Relaxed crystal structures

Li2CdSn (F-43m), relaxed in r2SCAN:
{"group": "F-43m", "cell": {"a": 6.768}, "sites": [["Li", "4a", 0, 0, 0], ["Li", "4c", 0.25, 0.25, 0.25], ["Cd", "4b", 0.5, 0.5, 0.5], ["Sn", "4d", 0.75, 0.75, 0.75]]}

Cs2CdSn (Cmcm), relaxed in r2SCAN:
{"group": "Cmcm", "cell": {"a": 12.084, "b": 8.813, "c": 7.033}, "sites": [["Cs", "8g", 0.1675, 0.6484, 0.25], ["Cd", "4a", 0, 0, 0], ["Sn", "4c", 0, 0.243, 0.25]]}

Cs2AuSn (I-42m), relaxed in r2SCAN:
{"group": "I-42m", "cell": {"a": 14.913, "c": 7.518}, "sites": [["Cs", "8i", 0.1444, 0.1444, 0.6053], ["Cs", "8f", 0.3294, 0, 0], ["Au", "8g", 0.3308, 0, 0.5], ["Sn", "8i", 0.071, 0.071, 0.1346]]}

Cs2AuSn (P-42m), relaxed in r2SCAN:
{"group": "P-42m", "cell": {"a": 9.68, "c": 7.606}, "sites": [["Cs", "4n", 0.2273, 0.2273, 0.5789], ["Cs", "4l", 0.1982, 0.5, 0], ["Au", "2f", 0.5, 0, 0.5], ["Au", "2h", 0.5, 0.5, 0.3112], ["Sn", "4n", 0.1078, 0.1078, 0.1358]]}

Cs2AuSn (P-4), no spin, relaxed in r2SCAN:
{"group": "P-4", "cell": {"a": 9.563, "c": 7.971}, "sites": [["Cs", "4h", 0.0222, 0.2977, 0.0176], ["Cs", "4h", 0.2627, 0.2738, 0.5571], ["Au", "2e", 0, 0, 0.3182], ["Au", "2g", 0, 0.5, 0.3947], ["Sn", "4h", 0.3654, 0.5756, 0.87]]}

K2ZnSn (Cmcm), relaxed in r2SCAN:
{"group": "Cmcm", "cell": {"a": 10.881, "b": 8.205, "c": 6.358}, "sites": [["K", "8g", 0.1693, 0.6486, 0.25], ["Zn", "4a", 0, 0, 0], ["Sn", "4c", 0, 0.2487, 0.25]]}

Cs2AuSn (I-42m), no spin, relaxed in r2SCAN:
{"group": "I-42m", "cell": {"a": 14.913, "c": 7.519}, "sites": [["Cs", "8f", 0.3293, 0, 0], ["Cs", "8i", 0.1444, 0.1444, 0.3948], ["Au", "8g", 0.3309, 0, 0.5], ["Sn", "8i", 0.071, 0.071, 0.8654]]}

Rb2AuSn (I-42m), relaxed in r2SCAN:
{"group": "I-42m", "cell": {"a": 14.275, "c": 7.29}, "sites": [["Rb", "8i", 0.1437, 0.1437, 0.6052], ["Rb", "8f", 0.3303, 0, 0], ["Au", "8g", 0.3302, 0, 0.5], ["Sn", "8i", 0.0745, 0.0745, 0.1384]]}

Rb2AuSn (C2/c), no spin, relaxed in r2SCAN:
{"group": "C2/c", "cell": {"a": 9.97, "b": 9.919, "c": 14.859, "beta": 119.1}, "sites": [["Rb", "8f", 0.2896, 0.1433, 0.2335], ["Rb", "8f", 0.4467, 0.8275, 0.0458], ["Au", "4a", 0, 0, 0], ["Au", "4c", 0.25, 0.25, 0], ["Sn", "8f", 0.8901, 0.9574, 0.1324]]}
